Relaxed structures from a DFT study of an O vacancy in amorphous In-Zn oxide (In:Zn = 5:1)

They can include metastable forms and reference structures, such as a clean host or a free molecule. Learned potentials proposed many of the starting structures, and made any amorphous part.

A periodic cell (In60O101Zn12, charge +2), relaxed in HSE06:
173
Lattice="13.2524 0 0 0 13.2524 0 0 0 13.2524" pbc="T T T"
In 6.989 10.03 0.048
O 9.185 0.268 0.138
O 12.075 5.624 0.169
O 4.552 9.781 0.259
O 6.166 1.79 0.376
Zn 9.807 3.886 0.447
In 10.254 6.721 0.431
Zn 4.221 11.694 0.39
In 10.259 11.63 0.52
O 6.259 4.938 0.609
O 11.39 2.773 0.687
In 6.916 6.9 0.733
O 2.633 3.898 0.853
O 6.274 11.959 0.866
O 1.638 9.174 1.358
O 11.942 10.311 1.526
O 8.774 10.628 1.563
O 3.458 13.01 1.588
In 1.76 2.25 1.738
In 2.481 5.809 1.733
O 6.73 8.7 1.695
In 9.996 1.334 1.762
O 8.528 6.12 1.831
In 12.961 8.316 1.79
In 13.15 12.054 1.761
In 12.516 4.705 1.945
In 5.084 1.059 1.99
O 11.174 12.841 2.019
O 8.9 3.159 2.056
O 10.977 7.749 2.116
Zn 4.92 9.147 2.115
O 3.987 7.33 2.158
In 7.113 4.204 2.362
O 0.73 0.609 2.523
O 0.559 6.307 2.558
Zn 10.152 9.569 2.631
In 7.423 11.797 2.704
O 0.475 3.377 2.968
O 3.369 1.91 3.1
O 6.098 2.541 3.176
O 10.921 4.878 3.154
O 8.597 0.165 3.278
In 2.209 9.472 3.382
O 4.136 10.273 3.445
O 1.194 11.396 3.401
O 5.815 12.999 3.499
In 2.598 13.087 3.544
In 9.863 6.636 3.553
O 10.936 1.721 3.717
O 3.092 5.061 3.698
O 5.866 5.093 3.905
O 0.164 8.895 3.972
O 9.133 8.487 4.115
In 12.962 1.545 4.172
In 4.379 3.393 4.231
In 9.851 3.455 4.221
In 4.394 6.79 4.16
O 10.814 10.637 4.196
In 10.362 12.778 4.205
Zn 1.212 4.579 4.361
O 7.162 10.748 4.538
In 6.906 1.149 4.706
In 12.847 10.839 4.791
O 8.796 5.358 4.865
Zn 7.437 8.854 4.907
O 2.853 8.116 4.98
In 5.186 11.32 4.959
O 1.5 0.851 5.141
O 12.275 12.913 5.163
O 8.418 2.375 5.337
O 11.233 7.139 5.295
O 6.024 7.599 5.332
In 0.064 7.421 5.418
O 3.574 12.537 5.47
O 0.131 3.108 5.595
In 6.927 5.505 5.688
O 5.209 2.066 5.795
In 10.419 9.115 5.787
O 1.111 5.755 5.881
O 1.322 10.581 6.145
O 3.213 3.74 6.159
O 10.547 3.955 6.195
O 9.61 12.707 6.179
O 6.392 12.819 6.242
In 1.691 12.563 6.532
In 1.815 2.364 6.594
O 4.926 5.581 6.592
In 2.963 9.348 6.743
O 8.578 9.532 6.688
O 11.767 10.518 6.73
In 8.019 11.565 6.669
In 9.936 5.88 6.783
O 4.894 10.155 6.797
In 2.839 5.792 6.968
In 4.696 0.387 7.184
In 8.988 2.788 7.288
In 12.204 3.404 7.279
O 7.854 6.625 7.279
In 11.376 12.76 7.261
In 5.011 3.511 7.399
O 7.057 3.978 7.35
O 0.255 8.171 7.388
In 5.617 7.449 7.543
O 2.595 0.782 7.744
O 11.174 1.647 7.724
O 10.556 7.621 7.786
O 3.461 7.624 7.867
O 0.115 12.566 7.992
In 0.101 10.205 8.09
O 0.698 2.734 8.412
O 12.503 5.114 8.419
In 8.666 8.299 8.468
O 9.519 4.555 8.562
O 5.215 1.888 8.685
O 2.132 9.966 8.691
O 7.606 11.52 8.714
O 2.956 4.813 8.825
In 12.379 7.167 8.807
In 5.707 10.669 8.751
O 8.687 1.586 8.921
O 6.622 8.722 8.854
O 4.411 12.372 8.978
In 7.476 5.19 9.122
In 1.073 0.889 9.385
In 0.998 4.623 9.445
O 5.687 6.227 9.351
O 10.654 12.548 9.425
In 10.599 1.466 9.74
Zn 7.029 2.018 9.691
In 2.577 8.191 9.828
O 8.691 6.645 10.024
O 0.981 6.79 10.024
O 12.518 10.009 10
O 9.445 9.348 10.113
O 4.509 9.719 10.137
In 9.057 11.377 10.248
Zn 4.196 5.449 10.315
In 4.393 0.704 10.413
In 2.971 11.111 10.405
In 10.204 5.152 10.535
O 1.26 12.365 10.475
O 7.179 3.736 10.637
Zn 5.603 8.046 10.575
O 12.503 0.952 10.732
O 2.579 1.66 10.702
O 11.574 6.836 10.734
In 12.426 12.014 10.805
O 10.956 3.203 10.87
O 6.303 0.915 11.1
O 3.878 7.234 11.184
Zn 8.492 7.975 11.341
In 11.226 9.032 11.396
O 4.28 3.937 11.498
O 0.646 4.191 11.455
O 2.098 9.498 11.563
O 10.805 11.181 11.857
O 7.748 11.388 11.873
O 3.622 12.507 11.917
In 0.177 6.502 12.044
In 2.457 3.278 12.113
In 12.507 2.595 12.158
O 6.774 8.122 12.216
Zn 1.769 13.251 12.3
In 6.086 3.464 12.35
O 9.377 5.227 12.489
In 7.216 0.061 12.734
O 9.708 8.431 12.743
O 12.782 8.429 12.776
Zn 0.719 10.009 12.851
O 1.111 1.779 13.011
In 3.151 8.324 12.978
O 0.406 11.925 12.992
O 1.965 6.634 13.149

A periodic cell (In60O101Zn12, charge +2), relaxed in r2SCAN:
173
Lattice="13.2524 0 0 0 13.2524 0 0 0 13.2524" pbc="T T T"
In 10.821 6.984 0.035
O 9.226 0.336 0.081
O 4.671 9.92 0.102
In 3.198 8.5 0.162
In 6.832 9.958 0.178
Zn 4.231 11.753 0.407
O 6.24 1.836 0.533
O 6.362 4.832 0.462
In 7.39 6.654 0.458
In 10.024 11.594 0.477
O 11.423 2.933 0.721
O 2.615 3.931 0.824
O 6.204 12.082 0.955
Zn 9.659 4.441 1.128
O 1.524 9.335 1.318
O 3.32 13.188 1.355
O 6.832 8.353 1.517
O 11.777 10.231 1.464
In 10.152 1.449 1.613
In 1.798 2.226 1.71
O 8.643 10.58 1.653
In 12.965 12.001 1.696
In 12.552 4.599 1.836
In 2.446 5.821 1.764
In 12.963 8.329 1.914
In 5.022 1.064 2.026
O 10.961 7.661 2.02
O 11.025 12.795 1.997
O 8.822 3.019 2.187
O 8.332 5.815 2.158
In 6.954 4.099 2.334
O 3.509 7.634 2.314
O 0.662 0.584 2.44
O 0.469 6.292 2.443
Zn 10.209 9.596 2.604
In 7.33 11.834 2.753
O 10.806 4.817 2.878
O 0.495 3.349 2.965
O 3.338 1.912 3.129
O 6.054 2.476 3.29
Zn 7.331 8.611 3.263
In 2.307 9.442 3.333
O 0.914 11.326 3.286
In 2.453 12.865 3.297
O 8.477 0.111 3.468
In 9.859 6.621 3.5
O 3.58 11.089 3.547
O 5.694 13.034 3.596
O 11.012 1.708 3.653
O 3.045 5.075 3.685
O 5.769 5.034 3.873
O 9.133 8.533 4.014
O 0.205 8.847 3.989
In 4.394 6.903 4.132
In 13.061 1.473 4.168
In 9.825 3.406 4.156
O 6.775 10.398 4.214
O 10.785 10.676 4.221
In 10.351 12.859 4.208
In 4.357 3.405 4.268
Zn 1.222 4.553 4.34
O 6.363 7.628 4.644
In 6.904 1.143 4.782
In 12.823 10.834 4.829
In 5.105 11.446 4.9
O 8.897 5.407 4.982
O 3.055 8.402 5.03
O 1.786 0.62 5.106
O 11.221 7.171 5.234
O 12.298 12.96 5.199
O 8.521 2.276 5.334
In 6.911 5.684 5.543
In 0.041 7.464 5.51
O 0.384 2.983 5.553
O 1.103 5.767 5.829
Zn 6.884 9.091 5.792
In 10.305 9.164 5.769
O 5.167 1.891 5.943
O 10.742 3.903 6.032
O 3.399 3.812 6.216
O 4.788 6.158 6.185
O 1.218 10.527 6.186
O 9.675 12.821 6.242
O 6.463 12.673 6.252
O 3.769 11.752 6.474
In 2.07 2.284 6.561
In 1.781 12.473 6.646
In 10.145 5.821 6.688
In 3.122 9.551 6.814
O 8.481 9.696 6.777
O 11.685 10.537 6.79
In 2.841 5.859 6.935
O 5.35 9.554 7.002
In 8.169 11.807 7.039
O 7.115 4.019 7.057
In 9.104 2.794 7.221
In 12.351 3.345 7.171
O 7.509 6.837 7.275
In 11.46 12.799 7.293
In 4.822 0.272 7.397
In 5.126 3.529 7.502
O 0.123 8.142 7.492
O 11.209 1.694 7.729
O 10.44 7.633 7.717
O 2.701 0.765 7.819
In 5.436 7.396 7.857
O 3.309 7.691 7.95
In 0.092 10.188 8.104
O 0.166 12.601 8.053
O 0.778 2.733 8.335
O 12.466 5.138 8.262
O 9.524 4.6 8.412
In 8.588 8.263 8.483
O 2.144 10.068 8.736
O 8.721 1.539 8.836
O 5.37 1.883 8.79
O 2.846 4.823 8.764
O 5.439 5.374 8.771
In 7.499 5.16 8.904
In 12.223 7.129 8.886
In 5.78 10.558 8.919
O 7.583 11.6 8.977
O 4.601 12.353 9.2
O 6.607 8.549 9.257
In 1.11 0.945 9.408
In 0.925 4.649 9.37
O 10.678 12.595 9.454
Zn 7.163 2.069 9.704
In 10.618 1.516 9.752
In 2.533 8.214 9.902
O 8.552 6.603 10.046
O 0.876 6.831 10.035
O 9.476 9.409 10.015
O 12.621 10.099 10.077
Zn 4.155 5.28 10.239
O 4.432 9.713 10.21
In 9.112 11.438 10.413
In 4.462 0.795 10.515
In 2.964 11.156 10.493
O 7.543 3.819 10.627
O 1.292 12.45 10.553
O 12.512 1.077 10.744
O 2.62 1.723 10.667
In 9.885 5.088 10.712
O 11.356 6.838 10.785
O 10.89 3.288 10.877
O 3.965 7.054 10.903
Zn 5.46 8.216 10.938
In 12.467 12.126 10.881
O 6.381 1.185 11.251
Zn 8.508 8.114 11.261
In 11.245 9.133 11.292
O 4.405 3.773 11.411
O 0.731 4.219 11.398
O 2.146 9.454 11.678
O 10.799 11.249 11.857
O 3.653 12.593 11.939
In 2.524 3.281 12.093
In 0.43 6.471 12.059
O 7.829 11.392 12.091
In 12.496 2.767 12.168
O 6.859 8.111 12.203
In 6.24 3.344 12.258
Zn 1.793 0.031 12.4
O 9.729 8.601 12.673
In 7.216 0.117 12.846
O 9.299 5.56 12.809
O 12.715 8.305 12.788
Zn 0.654 9.969 12.802
O 0.327 11.906 12.946
O 1.098 1.815 12.988
O 2.192 6.702 13.131
O 12.263 5.457 13.214

A periodic cell (In60O101Zn12, charge +2), relaxed in HSE06:
173
Lattice="13.2524 0 0 0 13.2524 0 0 0 13.2524" pbc="T T T"
In 10.865 6.995 0.021
O 9.162 0.454 0.08
O 4.686 9.911 0.133
In 3.21 8.508 0.208
In 6.838 9.955 0.185
In 9.861 11.707 0.377
Zn 4.246 11.759 0.411
O 6.154 1.839 0.507
O 6.401 4.833 0.475
In 7.413 6.658 0.463
O 11.459 2.934 0.71
O 2.565 3.934 0.817
O 6.236 12.055 0.933
Zn 9.646 4.47 1.151
O 1.55 9.297 1.362
O 3.328 13.194 1.367
O 6.896 8.361 1.51
In 10.188 1.479 1.6
O 11.895 10.145 1.553
O 8.66 10.614 1.65
In 1.762 2.242 1.716
In 12.919 11.98 1.692
In 12.549 4.614 1.834
In 2.472 5.815 1.76
O 10.98 12.776 1.91
In 4.987 1.101 2.042
O 10.996 7.604 2.011
In 12.983 8.307 1.984
O 8.832 3.025 2.2
O 8.337 5.819 2.168
O 3.552 7.595 2.308
O 0.635 0.588 2.435
In 6.965 4.118 2.356
O 0.498 6.274 2.439
Zn 10.244 9.634 2.559
In 7.325 11.833 2.754
O 10.813 4.809 2.894
O 0.47 3.356 2.971
O 3.322 1.952 3.116
O 6.053 2.493 3.285
Zn 7.346 8.613 3.273
O 0.889 11.336 3.291
In 2.411 12.871 3.273
In 2.302 9.474 3.361
O 8.466 0.073 3.518
In 9.872 6.626 3.499
O 3.557 11.129 3.531
O 11.01 1.687 3.638
O 5.703 13.053 3.568
O 3.059 5.075 3.685
O 5.783 5.032 3.893
O 9.171 8.551 3.968
O 0.234 8.833 4.049
In 4.405 6.921 4.135
In 13.058 1.471 4.172
In 9.835 3.396 4.163
O 6.737 10.406 4.202
O 10.794 10.702 4.218
In 10.345 12.854 4.218
In 4.358 3.422 4.262
Zn 1.221 4.585 4.321
O 6.376 7.63 4.645
In 6.91 1.149 4.769
In 12.824 10.835 4.839
In 5.084 11.485 4.862
O 8.898 5.428 4.985
O 3.131 8.474 5.008
O 1.78 0.619 5.094
O 12.286 12.968 5.195
O 8.532 2.271 5.338
O 11.209 7.196 5.253
O 0.376 2.976 5.56
In 6.912 5.7 5.552
In 0.012 7.468 5.569
In 10.291 9.189 5.734
O 1.133 5.805 5.812
Zn 6.839 9.111 5.797
O 5.188 1.873 5.93
O 10.733 3.905 6.041
O 3.418 3.785 6.223
O 4.778 6.181 6.171
O 1.226 10.533 6.207
O 6.464 12.665 6.238
O 9.688 12.772 6.26
O 3.772 11.755 6.45
In 2.058 2.288 6.56
In 1.787 12.476 6.629
In 10.123 5.817 6.689
In 3.133 9.554 6.823
O 8.479 9.684 6.759
O 11.702 10.516 6.771
In 2.857 5.84 6.934
O 7.123 4.022 7.046
O 5.339 9.545 7.038
In 8.154 11.792 7.026
In 9.089 2.807 7.223
In 12.344 3.334 7.172
O 7.482 6.83 7.291
In 11.467 12.798 7.295
In 4.824 0.26 7.382
In 5.157 3.488 7.476
O 0.094 8.14 7.534
O 11.212 1.689 7.728
O 10.42 7.591 7.74
O 2.697 0.764 7.794
In 5.42 7.382 7.873
O 3.299 7.688 7.937
O 0.172 12.601 8.033
In 0.095 10.187 8.109
O 0.772 2.719 8.335
O 12.478 5.124 8.255
O 9.504 4.601 8.411
In 8.579 8.25 8.48
O 5.429 5.335 8.73
O 8.727 1.578 8.848
O 5.363 1.863 8.773
O 2.806 4.832 8.752
O 2.144 10.038 8.755
In 7.485 5.147 8.912
In 12.205 7.101 8.897
In 5.775 10.549 8.927
O 7.591 11.567 8.966
O 4.605 12.344 9.171
O 6.604 8.538 9.251
In 1.12 0.935 9.402
In 0.91 4.638 9.377
O 10.673 12.608 9.462
In 10.623 1.526 9.742
Zn 7.149 2.054 9.72
In 2.527 8.191 9.901
O 9.474 9.402 10.008
O 8.532 6.577 10.054
O 0.866 6.817 10.058
O 12.592 10.132 10.064
Zn 4.146 5.255 10.204
O 4.455 9.742 10.246
In 9.13 11.426 10.385
In 4.449 0.751 10.494
In 2.941 11.121 10.517
O 1.286 12.445 10.546
O 7.47 3.81 10.63
O 12.507 1.078 10.742
O 2.632 1.703 10.661
In 9.901 5.105 10.713
O 11.326 6.836 10.768
O 3.988 7.047 10.828
O 10.884 3.295 10.871
Zn 5.469 8.216 10.942
In 12.47 12.133 10.895
O 6.346 1.148 11.24
Zn 8.526 8.096 11.262
In 11.252 9.147 11.29
O 4.368 3.802 11.446
O 0.734 4.192 11.39
O 2.154 9.43 11.697
O 10.81 11.265 11.872
O 3.641 12.563 11.933
In 2.509 3.253 12.096
In 0.477 6.479 12.083
O 7.936 11.429 12.14
In 12.498 2.765 12.152
O 6.875 8.122 12.21
In 6.195 3.366 12.265
Zn 1.786 0.012 12.408
O 9.761 8.591 12.657
O 9.325 5.581 12.817
O 12.724 8.296 12.75
Zn 0.658 9.94 12.846
In 7.172 0.157 12.853
O 1.103 1.805 12.988
O 0.333 11.885 12.962
O 2.237 6.71 13.134
O 12.303 5.469 13.212

A periodic cell (In60O101Zn12, charge +2), relaxed in r2SCAN:
173
Lattice="13.2524 0 0 0 13.2524 0 0 0 13.2524" pbc="T T T"
In 3.265 8.436 0.013
In 10.867 6.989 0.146
O 4.816 9.837 0.101
O 9.242 5.708 0.312
In 6.896 9.772 0.288
Zn 4.29 11.666 0.303
In 7.388 6.543 0.431
O 6.384 4.807 0.466
In 9.932 11.409 0.533
O 8.95 0.04 0.663
O 11.381 2.777 0.719
O 6.278 2.073 0.825
O 1.658 4.084 0.872
O 6.111 12.363 0.936
Zn 9.994 4.154 1.055
O 1.628 9.31 1.264
O 11.68 10.191 1.386
O 3.281 12.909 1.4
O 8.457 10.353 1.736
In 12.894 11.963 1.66
In 10.131 1.311 1.779
In 1.547 2.178 1.765
In 12.792 4.648 1.837
In 2.493 5.847 1.795
O 6.692 7.961 1.778
In 13.062 8.372 1.855
In 4.977 0.879 1.953
O 11.101 7.658 2.11
O 10.989 12.661 2.122
In 6.877 3.649 2.186
O 3.609 7.738 2.234
O 8.901 3.034 2.256
O 0.538 0.516 2.431
O 0.576 6.378 2.513
O 3.353 2.002 2.723
Zn 10.31 9.538 2.666
In 7.295 11.9 2.667
O 10.917 4.84 2.861
O 4.063 5.071 2.898
In 5.295 6.775 3.12
O 0.324 3.287 3.211
O 0.849 11.235 3.188
In 2.385 9.21 3.335
In 2.401 12.635 3.266
O 6.811 5.306 3.447
Zn 7.469 8.747 3.374
O 8.494 0.066 3.535
O 5.916 2.464 3.604
O 5.67 13.005 3.639
In 10.254 6.65 3.712
O 11.004 1.639 3.764
O 3.524 10.851 3.818
O 0.236 8.875 3.921
O 9.24 8.461 3.993
In 4.112 3.325 4.155
In 9.949 3.447 4.194
O 6.786 10.447 4.193
O 10.834 10.645 4.234
In 13.088 1.365 4.29
In 10.366 12.775 4.289
In 7.039 1.102 4.702
Zn 0.702 4.351 4.769
O 6.345 7.624 4.774
In 12.891 10.814 4.842
O 1.838 0.597 4.877
In 5.124 11.46 5.031
O 9.099 5.488 5.055
O 2.612 4.198 5.221
O 8.508 2.406 5.294
O 2.547 8.005 5.285
O 12.318 12.888 5.293
O 11.346 7.336 5.408
In 0.234 7.604 5.529
In 7.047 5.614 5.564
In 10.28 9.29 5.826
O 0.278 2.693 5.896
Zn 6.883 9.159 5.851
O 10.87 3.924 6.084
O 0.73 5.727 6.108
O 1.311 10.64 6.19
O 4.35 2.406 6.255
O 9.664 12.644 6.275
O 6.417 13.128 6.34
O 4.989 5.629 6.397
In 2.876 6.037 6.372
O 3.774 12.118 6.439
In 1.748 12.674 6.563
In 2.215 2.726 6.795
In 10.315 5.846 6.771
In 3.043 9.473 6.78
O 8.487 9.507 6.811
O 5.216 9.832 6.771
O 11.776 10.496 6.786
In 9.035 2.837 7.211
O 7.112 3.98 7.244
In 11.44 12.747 7.349
In 4.633 0.536 7.418
O 7.573 6.674 7.433
In 12.234 3.236 7.46
O 0.343 8.275 7.525
In 8.1 12.766 7.512
In 5.043 3.803 7.771
O 2.505 0.928 7.856
O 10.979 1.657 7.918
In 5.523 7.148 7.92
O 3.476 7.605 7.925
O 2.841 4.487 8.022
O 10.55 7.512 7.974
In 0.173 10.318 8.132
O 0.176 12.595 8.054
O 9.569 4.529 8.389
O 8.396 1.344 8.501
In 8.63 8.257 8.502
O 0.668 2.814 8.58
O 12.323 5.127 8.637
O 2.228 10.045 8.718
In 5.71 10.624 8.721
O 5.296 1.954 8.899
In 12.485 7.261 8.875
O 7.529 11.526 8.995
In 7.591 5.045 9.134
O 6.577 8.56 9.144
O 5.474 5.44 9.242
O 4.515 12.418 9.181
In 1.153 4.714 9.287
O 10.726 12.419 9.361
In 1.026 0.964 9.458
In 10.31 1.291 9.944
Zn 7.152 1.782 9.888
In 2.711 8.249 9.877
O 1.163 6.761 10.003
O 9.444 9.392 10.094
O 4.488 9.791 10.149
O 12.693 10.034 10.105
In 10.566 5.157 10.168
O 8.795 6.426 10.208
In 2.975 11.215 10.414
In 4.311 0.82 10.516
In 9.059 11.496 10.489
O 1.265 12.453 10.554
O 2.551 1.859 10.676
O 7.373 3.586 10.654
O 12.381 0.997 10.774
O 11.658 6.908 10.813
O 10.799 3.239 10.877
Zn 4.478 5.53 10.901
Zn 5.642 8.463 10.921
In 12.434 12.086 10.881
O 8.728 0.359 10.994
O 4.103 7.319 11.237
O 0.653 4.259 11.309
Zn 8.629 8.002 11.292
In 11.26 9.161 11.325
O 6.079 1.21 11.505
O 2.223 9.484 11.627
O 4.223 3.94 11.825
O 10.788 11.236 11.9
O 3.584 12.577 11.949
In 0.421 6.413 12.034
In 12.419 2.693 12.115
In 2.31 3.297 12.201
In 6.149 3.252 12.312
O 6.958 8.04 12.259
O 7.876 11.156 12.274
Zn 1.743 13.182 12.467
In 7.357 0.006 12.645
O 9.787 8.57 12.729
O 12.784 8.281 12.828
Zn 0.733 9.943 12.756
O 0.299 11.836 12.934
O 1.027 1.717 12.98
O 2.201 6.638 13.117
O 12.207 5.41 13.235

A periodic cell (In60O101Zn12, charge +2), relaxed in HSE06:
173
Lattice="13.2524 0 0 0 13.2524 0 0 0 13.2524" pbc="T T T"
O 12.224 5.438 0.007
In 3.262 8.462 0.036
O 4.824 9.838 0.121
In 10.888 7.009 0.171
In 6.9 9.78 0.266
Zn 4.311 11.688 0.302
O 9.257 5.76 0.399
In 7.391 6.546 0.423
O 6.426 4.799 0.478
In 9.939 11.437 0.521
O 8.993 0.077 0.593
O 11.359 2.779 0.69
O 6.24 2.099 0.859
O 1.667 4.087 0.868
O 6.134 12.378 0.936
Zn 10.002 4.172 1.075
O 1.64 9.316 1.288
O 11.658 10.218 1.354
O 3.313 12.908 1.443
In 12.867 11.988 1.644
O 8.438 10.385 1.691
In 10.136 1.328 1.763
In 1.546 2.192 1.77
In 2.508 5.845 1.772
O 6.69 7.934 1.781
In 12.808 4.679 1.85
In 13.092 8.38 1.865
In 4.971 0.89 1.982
O 11.153 7.665 2.128
O 10.974 12.681 2.113
In 6.881 3.645 2.208
O 3.62 7.733 2.246
O 8.907 3.043 2.272
O 0.53 0.534 2.411
O 0.609 6.39 2.494
Zn 10.329 9.549 2.646
O 3.355 2.041 2.709
In 7.275 11.886 2.674
O 10.937 4.85 2.886
O 4.051 5.084 2.901
In 5.303 6.76 3.121
O 0.319 3.296 3.201
O 0.785 11.251 3.17
In 2.361 12.599 3.245
Zn 7.46 8.729 3.377
In 2.409 9.16 3.362
O 8.487 0.039 3.532
O 6.771 5.269 3.497
O 5.914 2.462 3.63
O 5.678 13.001 3.642
In 10.274 6.662 3.72
O 11.008 1.643 3.75
O 3.479 10.835 3.834
O 9.252 8.469 3.945
O 0.271 8.876 3.938
In 4.112 3.339 4.148
In 9.966 3.445 4.198
O 6.747 10.438 4.182
O 10.846 10.66 4.22
In 13.09 1.359 4.281
In 10.362 12.786 4.286
In 7.056 1.102 4.694
O 1.805 0.549 4.848
Zn 0.721 4.343 4.772
O 6.345 7.617 4.772
In 12.9 10.829 4.85
In 5.09 11.466 5.007
O 9.1 5.51 5.057
O 2.627 4.198 5.235
O 8.535 2.395 5.294
O 2.56 8 5.315
O 12.295 12.897 5.284
O 11.334 7.368 5.421
In 0.223 7.62 5.549
In 7.046 5.625 5.584
In 10.274 9.319 5.78
O 0.292 2.685 5.895
Zn 6.841 9.172 5.853
O 10.877 3.934 6.086
O 0.747 5.751 6.08
O 1.328 10.644 6.206
O 4.335 2.426 6.279
O 9.664 12.621 6.277
O 6.436 13.189 6.349
O 4.986 5.633 6.427
In 2.877 6.033 6.386
O 3.794 12.191 6.405
In 1.767 12.677 6.557
In 2.217 2.746 6.818
In 10.301 5.839 6.768
In 3.036 9.442 6.808
O 8.496 9.443 6.769
O 5.187 9.875 6.772
O 11.789 10.485 6.763
In 9.027 2.846 7.206
O 7.112 3.982 7.248
In 11.441 12.743 7.339
In 4.64 0.56 7.417
In 12.237 3.217 7.449
O 7.56 6.657 7.46
O 0.317 8.278 7.539
In 8.103 12.806 7.508
O 2.495 0.936 7.845
In 5.053 3.796 7.773
O 10.983 1.649 7.91
O 3.487 7.598 7.948
O 2.818 4.492 8.038
In 5.519 7.11 7.965
O 10.537 7.438 8.024
O 0.177 12.587 8.028
In 0.172 10.321 8.129
O 9.564 4.516 8.385
O 8.4 1.367 8.499
In 8.629 8.25 8.477
O 0.657 2.802 8.588
O 12.337 5.109 8.629
O 2.222 10.019 8.733
In 5.707 10.634 8.723
O 5.293 1.949 8.911
In 12.487 7.235 8.874
O 7.541 11.511 8.943
O 6.574 8.556 9.127
In 7.597 5.017 9.154
O 4.506 12.421 9.175
In 1.135 4.701 9.299
O 5.483 5.403 9.253
O 10.725 12.419 9.348
In 1.033 0.951 9.445
In 10.316 1.282 9.931
Zn 7.159 1.777 9.913
In 2.712 8.239 9.896
O 1.167 6.749 10.013
In 10.576 5.152 10.148
O 9.435 9.377 10.072
O 12.672 10.05 10.095
O 8.793 6.365 10.247
O 4.501 9.81 10.153
In 2.972 11.206 10.416
In 4.318 0.802 10.521
In 9.05 11.486 10.462
O 1.252 12.438 10.53
O 2.55 1.817 10.699
O 7.343 3.577 10.682
O 12.376 0.982 10.777
O 11.674 6.895 10.803
O 8.713 0.348 10.95
O 10.816 3.234 10.851
Zn 4.475 5.511 10.907
Zn 5.647 8.462 10.914
In 12.418 12.083 10.874
O 4.115 7.31 11.209
O 0.656 4.254 11.316
Zn 8.64 7.977 11.274
In 11.257 9.157 11.305
O 6.067 1.196 11.534
O 2.235 9.483 11.638
O 4.208 3.936 11.859
O 10.766 11.232 11.881
O 3.564 12.563 11.947
In 0.428 6.421 12.041
In 12.408 2.678 12.107
In 2.299 3.283 12.2
O 7.839 11.158 12.225
In 6.129 3.24 12.34
O 6.973 8.046 12.261
Zn 1.716 13.197 12.423
In 7.37 13.238 12.627
O 9.814 8.549 12.695
O 12.793 8.285 12.829
Zn 0.734 9.947 12.763
O 0.284 11.841 12.928
O 1.018 1.73 12.984
O 2.214 6.666 13.116
